Relaxed crystal structures

SrLaPt (Pmmn), relaxed in r2SCAN+rVV10:
{"group": "Pmmn", "origin": 2, "cell": {"a": 4.409, "b": 5.788, "c": 8.596}, "sites": [["Sr", "2a", 0.25, 0.25, 0.1272], ["La", "2a", 0.25, 0.25, 0.5957], ["Pt", "2b", 0.25, 0.75, 0.6319]]}

LaCCl (C2/m), relaxed in r2SCAN+rVV10:
{"group": "C2/m", "cell": {"a": 7.329, "b": 4.041, "c": 9.374, "beta": 94.84}, "sites": [["La", "4i", 0.6453, 0, 0.1684], ["C", "4i", 0.9286, 0, 0.0385], ["Cl", "4i", 0.3248, 0, 0.3524]]}

LaThC (P4/nmm), relaxed in r2SCAN+rVV10:
{"group": "P4/nmm", "origin": 2, "cell": {"a": 3.81, "c": 10.476}, "sites": [["Th", "2c", 0.25, 0.25, 0.1198], ["C", "2c", 0.25, 0.25, 0.8818], ["La", "2c", 0.25, 0.25, 0.6388]]}

LaThC (R-3m), relaxed in r2SCAN+rVV10:
{"group": "R-3m", "cell": {"a": 3.688, "c": 39.875}, "sites": [["Th", "6c", 0, 0, 0.3776], ["C", "6c", 0, 0, 0.745], ["La", "6c", 0, 0, 0.1166]]}

LaThC (R-3m), no spin, relaxed in r2SCAN+rVV10:
{"group": "R-3m", "cell": {"a": 3.688, "c": 38.317}, "sites": [["Th", "6c", 0, 0, 0.3722], ["C", "6c", 0, 0, 0.0752], ["La", "6c", 0, 0, 0.7817]]}

LaThC (R3m), relaxed in r2SCAN+rVV10:
{"group": "R3m", "cell": {"a": 3.738, "c": 19.632}, "sites": [["C", "3a", 0, 0, 0], ["La", "3a", 0, 0, 0.7488], ["Th", "3a", 0, 0, 0.2683]]}

LaThC (P3m1), relaxed in r2SCAN+rVV10:
{"group": "P3m1", "cell": {"a": 3.676, "c": 6.62}, "sites": [["C", "1a", 0, 0, 0], ["La", "1b", "1/3", "2/3", 0.237], ["Th", "1c", "2/3", "1/3", 0.7985]]}

LaThC (P-3m1), relaxed in r2SCAN+rVV10:
{"group": "P-3m1", "cell": {"a": 3.689, "c": 12.665}, "sites": [["Th", "2d", "1/3", "2/3", 0.1179], ["C", "2c", 0, 0, 0.2281], ["La", "2d", "1/3", "2/3", 0.6515]]}

LaCF (C2/m), relaxed in r2SCAN+rVV10:
{"group": "C2/m", "cell": {"a": 7.127, "b": 3.988, "c": 6.96, "beta": 83.33}, "sites": [["La", "4i", 0.3511, 0, 0.2337], ["C", "4i", 0.0705, 0, 0.0548], ["F", "4i", 0.6815, 0, 0.3966]]}

LaThN (P-3m1), relaxed in r2SCAN+rVV10:
{"group": "P-3m1", "cell": {"a": 3.698, "c": 12.36}, "sites": [["Th", "2d", "1/3", "2/3", 0.1239], ["N", "2c", 0, 0, 0.2238], ["La", "2d", "1/3", "2/3", 0.6497]]}

LaPtSi (I41md), relaxed in r2SCAN+rVV10:
{"group": "I4_1md", "cell": {"a": 4.257, "c": 14.562}, "sites": [["La", "4a", 0, 0, 0], ["Pt", "4a", 0, 0, 0.5875], ["Si", "4a", 0, 0, 0.4196]]}
